Relaxed structures: FrTlCl3

Films of FrTlCl3 with (110) faces were cut to different thicknesses. Each has the bulk's composition, and bare surfaces. The in-plane lattice was held at the bulk's, and all atoms relaxed.

FrTlCl3 (Fm-3m), relaxed in r2SCAN+D4:
{"group": "Fm-3m", "cell": {"a": 11.152}, "sites": [["Cl", "24e", 0, 0, 0.2336], ["Fr", "8c", 0.25, 0.25, 0.25], ["Tl", "4a", 0, 0, 0], ["Tl", "4b", 0, 0, 0.5]]}

The (110) surface of FrTlCl3 (Fm-3m), 7.8 Å film, relaxed in HSE06:
20
Lattice="7.9937 0 0 0 11.3048 0 0 0 20.5956" pbc="T T F"
Cl 2.025 5.652 6.901
Cl 5.968 5.652 6.901
Tl 3.997 0 8.092
Tl 3.997 5.652 8.445
Cl 3.997 3.034 8.582
Fr 0 3.172 8.556
Fr 0 8.133 8.556
Cl 3.997 8.271 8.582
Cl 1.792 0 10.047
Cl 6.202 0 10.047
Cl 2.205 5.652 10.549
Cl 5.789 5.652 10.549
Fr 3.997 2.48 12.039
Cl 0 2.618 12.014
Cl 0 8.686 12.014
Fr 3.997 8.825 12.039
Tl 0 0 12.151
Tl 0 5.652 12.503
Cl 1.971 0 13.695
Cl 6.022 0 13.695

The (110) surface of FrTlCl3 (Fm-3m), 7.8 Å film, relaxed in PBEsol:
20
Lattice="7.8255 0 0 0 11.067 0 0 0 20.5956" pbc="T T F"
Cl 1.917 5.533 6.928
Cl 5.909 5.533 6.928
Tl 3.913 0 8.107
Tl 3.913 5.533 8.449
Cl 3.913 2.92 8.572
Fr 0 3.099 8.618
Fr 0 7.968 8.618
Cl 3.913 8.147 8.572
Cl 1.773 0 10.037
Cl 6.052 0 10.037
Cl 2.139 5.533 10.559
Cl 5.686 5.533 10.559
Fr 3.913 2.434 11.977
Cl 0 2.614 12.023
Cl 0 8.453 12.023
Fr 3.913 8.633 11.977
Tl 0 0 12.146
Tl 0 5.533 12.489
Cl 1.996 0 13.668
Cl 5.83 0 13.668

The (110) surface of FrTlCl3 (Fm-3m), 7.8 Å film, relaxed in r2SCAN:
20
Lattice="7.929 0 0 0 11.2133 0 0 0 20.5956" pbc="T T F"
Cl 1.982 5.607 6.881
Cl 5.947 5.607 6.881
Tl 3.965 0 8.073
Tl 3.965 5.607 8.433
Cl 3.965 2.983 8.573
Fr 0 3.127 8.568
Fr 0 8.086 8.568
Cl 3.965 8.23 8.573
Cl 1.804 0 10.052
Cl 6.125 0 10.052
Cl 2.161 5.607 10.544
Cl 5.768 5.607 10.544
Fr 3.965 2.48 12.027
Cl 0 2.623 12.023
Cl 0 8.59 12.023
Fr 3.965 8.734 12.027
Tl 0 0 12.162
Tl 0 5.607 12.523
Cl 1.983 0 13.714
Cl 5.946 0 13.714

The (110) surface of FrTlCl3 (Fm-3m), 7.8 Å film, relaxed in r2SCAN+D4:
20
Lattice="7.8851 0 0 0 11.1512 0 0 0 20.5956" pbc="T T F"
Cl 1.966 5.576 6.883
Cl 5.919 5.576 6.883
Tl 3.943 0 8.052
Tl 3.943 5.576 8.442
Cl 3.943 2.96 8.587
Fr 0 3.099 8.561
Fr 0 8.052 8.561
Cl 3.943 8.191 8.587
Cl 1.803 0 10.049
Cl 6.082 0 10.049
Cl 2.14 5.576 10.546
Cl 5.746 5.576 10.546
Fr 3.943 2.477 12.034
Cl 0 2.615 12.009
Cl 0 8.536 12.009
Fr 3.943 8.674 12.034
Tl 0 0 12.154
Tl 0 5.576 12.544
Cl 1.976 0 13.713
Cl 5.909 0 13.713

The (110) surface of FrTlCl3 (Fm-3m), 11.7 Å film, relaxed in HSE06:
30
Lattice="7.9937 0 0 0 11.3048 0 0 0 24.5072" pbc="T T F"
Cl 2.029 5.652 6.661
Cl 5.964 5.652 6.661
Tl 3.997 5.652 8.207
Tl 3.997 0 8.281
Cl 3.997 3.002 8.495
Fr 0 3.237 8.524
Fr 0 8.068 8.524
Cl 3.997 8.303 8.495
Cl 2.208 5.652 10.224
Cl 5.786 5.652 10.224
Cl 1.833 0 10.358
Cl 6.16 0 10.358
Tl 0 0 12.254
Cl 0 2.564 12.254
Fr 3.997 2.934 12.254
Tl 0 5.652 12.254
Fr 3.997 8.371 12.254
Cl 0 8.741 12.254
Cl 1.833 0 14.15
Cl 6.16 0 14.15
Cl 2.208 5.652 14.284
Cl 5.786 5.652 14.284
Cl 3.997 3.002 16.012
Fr 0 3.237 15.983
Fr 0 8.068 15.983
Cl 3.997 8.303 16.012
Tl 3.997 0 16.227
Tl 3.997 5.652 16.3
Cl 2.029 5.652 17.847
Cl 5.964 5.652 17.847

The (110) surface of FrTlCl3 (Fm-3m), 11.7 Å film, relaxed in PBEsol:
30
Lattice="7.8255 0 0 0 11.067 0 0 0 24.5072" pbc="T T F"
Cl 1.917 5.533 6.743
Cl 5.909 5.533 6.743
Tl 3.913 0 8.319
Tl 3.913 5.533 8.265
Cl 3.913 2.907 8.582
Fr 0 3.171 8.618
Fr 0 7.896 8.618
Cl 3.913 8.16 8.582
Cl 2.143 5.533 10.303
Cl 5.682 5.533 10.303
Cl 1.835 0 10.353
Cl 5.991 0 10.353
Tl 0 0 12.254
Cl 0 2.579 12.254
Fr 3.913 2.865 12.254
Tl 0 5.533 12.254
Fr 3.913 8.202 12.254
Cl 0 8.488 12.254
Cl 1.835 0 14.154
Cl 5.991 0 14.154
Cl 2.143 5.533 14.204
Cl 5.682 5.533 14.204
Cl 3.913 2.907 15.925
Fr 0 3.171 15.89
Fr 0 7.896 15.89
Cl 3.913 8.16 15.925
Tl 3.913 0 16.189
Tl 3.913 5.533 16.243
Cl 1.917 5.533 17.764
Cl 5.909 5.533 17.764

The (110) surface of FrTlCl3 (Fm-3m), 11.7 Å film, relaxed in r2SCAN:
30
Lattice="7.929 0 0 0 11.2133 0 0 0 24.5072" pbc="T T F"
Cl 1.981 5.607 6.681
Cl 5.948 5.607 6.681
Tl 3.965 5.607 8.23
Tl 3.965 0 8.251
Cl 3.965 2.956 8.537
Cl 3.965 8.257 8.537
Fr 0 3.184 8.562
Fr 0 8.029 8.562
Cl 1.849 0 10.349
Cl 6.08 0 10.349
Cl 2.181 5.607 10.263
Cl 5.748 5.607 10.263
Tl 0 0 12.254
Cl 0 2.575 12.254
Fr 3.965 2.891 12.254
Tl 0 5.607 12.254
Fr 3.965 8.323 12.254
Cl 0 8.638 12.254
Cl 1.849 0 14.159
Cl 6.08 0 14.159
Cl 2.181 5.607 14.244
Cl 5.748 5.607 14.244
Fr 0 3.184 15.945
Fr 0 8.029 15.945
Cl 3.965 2.956 15.97
Cl 3.965 8.257 15.97
Tl 3.965 0 16.256
Tl 3.965 5.607 16.277
Cl 1.981 5.607 17.826
Cl 5.948 5.607 17.826

The (110) surface of FrTlCl3 (Fm-3m), 11.7 Å film, relaxed in r2SCAN+D4:
30
Lattice="7.8851 0 0 0 11.1512 0 0 0 24.5072" pbc="T T F"
Cl 1.961 5.576 6.693
Cl 5.924 5.576 6.693
Tl 3.943 0 8.178
Tl 3.943 5.576 8.242
Cl 3.943 2.937 8.561
Fr 0 3.158 8.583
Fr 0 7.993 8.583
Cl 3.943 8.215 8.561
Cl 1.85 0 10.349
Cl 6.035 0 10.349
Cl 2.168 5.576 10.272
Cl 5.717 5.576 10.272
Tl 0 0 12.254
Cl 0 2.57 12.254
Fr 3.943 2.861 12.254
Tl 0 5.576 12.254
Fr 3.943 8.29 12.254
Cl 0 8.581 12.254
Cl 1.85 0 14.158
Cl 6.035 0 14.158
Cl 2.168 5.576 14.235
Cl 5.717 5.576 14.235
Cl 3.943 2.937 15.947
Fr 0 3.158 15.924
Fr 0 7.993 15.924
Cl 3.943 8.215 15.947
Tl 3.943 0 16.329
Tl 3.943 5.576 16.266
Cl 1.961 5.576 17.815
Cl 5.924 5.576 17.815

The (110) surface of FrTlCl3 (Fm-3m), 15.6 Å film, relaxed in HSE06:
40
Lattice="7.9937 0 0 0 11.3048 0 0 0 28.4188" pbc="T T F"
Cl 2.045 5.652 6.736
Cl 5.949 5.652 6.736
Tl 3.997 0 8.075
Tl 3.997 5.652 8.302
Fr 0 3.237 8.504
Fr 0 8.068 8.504
Cl 3.997 3.014 8.559
Cl 3.997 8.291 8.559
Cl 1.796 0 10.065
Cl 6.198 0 10.065
Cl 2.211 5.652 10.333
Cl 5.783 5.652 10.333
Tl 0 0 11.996
Cl 0 2.592 12.081
Cl 0 8.713 12.081
Fr 3.997 2.89 12.224
Fr 3.997 8.415 12.224
Tl 0 5.652 12.391
Cl 1.871 0 13.785
Cl 6.122 0 13.785
Cl 2.126 5.652 14.633
Cl 5.868 5.652 14.633
Tl 3.997 0 16.027
Fr 0 2.763 16.194
Fr 0 8.542 16.194
Cl 3.997 3.06 16.338
Cl 3.997 8.244 16.338
Tl 3.997 5.652 16.423
Cl 1.786 0 18.086
Cl 6.207 0 18.086
Cl 2.201 5.652 18.354
Cl 5.793 5.652 18.354
Fr 3.997 2.416 19.915
Cl 0 2.639 19.859
Cl 0 8.666 19.859
Fr 3.997 8.889 19.915
Tl 0 0 20.117
Tl 0 5.652 20.343
Cl 1.952 0 21.683
Cl 6.042 0 21.683

The (110) surface of FrTlCl3 (Fm-3m), 15.6 Å film, relaxed in PBEsol:
40
Lattice="7.8255 0 0 0 11.067 0 0 0 28.4188" pbc="T T F"
Cl 1.933 5.533 6.856
Cl 5.892 5.533 6.856
Tl 3.913 0 8.152
Tl 3.913 5.533 8.399
Cl 3.913 2.904 8.679
Fr 0 3.157 8.659
Fr 0 7.91 8.659
Cl 3.913 8.163 8.679
Cl 1.8 0 10.129
Cl 6.026 0 10.129
Cl 2.139 5.533 10.446
Cl 5.686 5.533 10.446
Tl 0 0 12.059
Cl 0 2.597 12.17
Cl 0 8.47 12.17
Fr 3.913 2.819 12.258
Fr 3.913 8.248 12.258
Tl 0 5.533 12.424
Cl 1.872 0 13.858
Cl 5.953 0 13.858
Cl 2.041 5.533 14.56
Cl 5.785 5.533 14.56
Tl 3.913 0 15.994
Fr 0 2.715 16.161
Cl 3.913 2.937 16.249
Cl 3.913 8.13 16.249
Fr 0 8.352 16.161
Tl 3.913 5.533 16.36
Cl 1.774 0 17.973
Cl 6.052 0 17.973
Cl 2.113 5.533 18.289
Cl 5.713 5.533 18.289
Cl 0 2.629 19.74
Cl 0 8.438 19.74
Fr 3.913 2.377 19.76
Fr 3.913 8.69 19.76
Tl 0 0 20.02
Tl 0 5.533 20.267
Cl 1.98 0 21.562
Cl 5.846 0 21.562

The (110) surface of FrTlCl3 (Fm-3m), 15.6 Å film, relaxed in r2SCAN:
40
Lattice="7.929 0 0 0 11.2133 0 0 0 28.4188" pbc="T T F"
Cl 1.998 5.607 6.758
Cl 5.931 5.607 6.758
Tl 3.965 0 8.072
Tl 3.965 5.607 8.331
Cl 3.965 2.959 8.603
Fr 0 3.18 8.559
Fr 0 8.033 8.559
Cl 3.965 8.254 8.603
Cl 1.824 0 10.109
Cl 6.105 0 10.109
Cl 2.176 5.607 10.371
Cl 5.753 5.607 10.371
Tl 0 0 12.032
Cl 0 2.6 12.133
Cl 0 8.614 12.133
Fr 3.965 2.855 12.252
Fr 3.965 8.359 12.252
Tl 0 5.607 12.393
Cl 1.871 0 13.844
Cl 6.058 0 13.844
Cl 2.094 5.607 14.575
Cl 5.835 5.607 14.575
Tl 3.965 0 16.026
Fr 0 2.752 16.167
Fr 0 8.461 16.167
Cl 3.965 3.007 16.286
Cl 3.965 8.206 16.286
Tl 3.965 5.607 16.387
Cl 1.789 0 18.048
Cl 6.14 0 18.048
Cl 2.141 5.607 18.31
Cl 5.788 5.607 18.31
Cl 0 2.648 19.816
Cl 0 8.565 19.816
Fr 3.965 2.426 19.859
Fr 3.965 8.787 19.859
Tl 0 0 20.088
Tl 0 5.607 20.347
Cl 1.966 0 21.66
Cl 5.963 0 21.66

The (110) surface of FrTlCl3 (Fm-3m), 15.6 Å film, relaxed in r2SCAN+D4:
40
Lattice="7.8851 0 0 0 11.1512 0 0 0 28.4188" pbc="T T F"
Cl 1.977 5.576 6.78
Cl 5.908 5.576 6.78
Tl 3.943 0 8.025
Tl 3.943 5.576 8.352
Cl 3.943 2.936 8.636
Fr 0 3.157 8.588
Fr 0 7.995 8.588
Cl 3.943 8.215 8.636
Cl 1.828 0 10.118
Cl 6.058 0 10.118
Cl 2.161 5.576 10.391
Cl 5.724 5.576 10.391
Tl 0 0 12.03
Cl 0 2.594 12.144
Cl 0 8.557 12.144
Fr 3.943 2.836 12.264
Fr 3.943 8.315 12.264
Tl 0 5.576 12.408
Cl 1.863 0 13.849
Cl 6.022 0 13.849
Cl 2.08 5.576 14.569
Cl 5.805 5.576 14.569
Tl 3.943 0 16.011
Fr 0 2.739 16.155
Fr 0 8.412 16.155
Cl 3.943 2.981 16.275
Cl 3.943 8.17 16.275
Tl 3.943 5.576 16.389
Cl 1.781 0 18.028
Cl 6.104 0 18.028
Cl 2.115 5.576 18.3
Cl 5.77 5.576 18.3
Fr 3.943 2.419 19.83
Cl 0 2.639 19.783
Cl 0 8.512 19.783
Fr 3.943 8.732 19.83
Tl 0 0 20.067
Tl 0 5.576 20.393
Cl 1.965 0 21.639
Cl 5.92 0 21.639
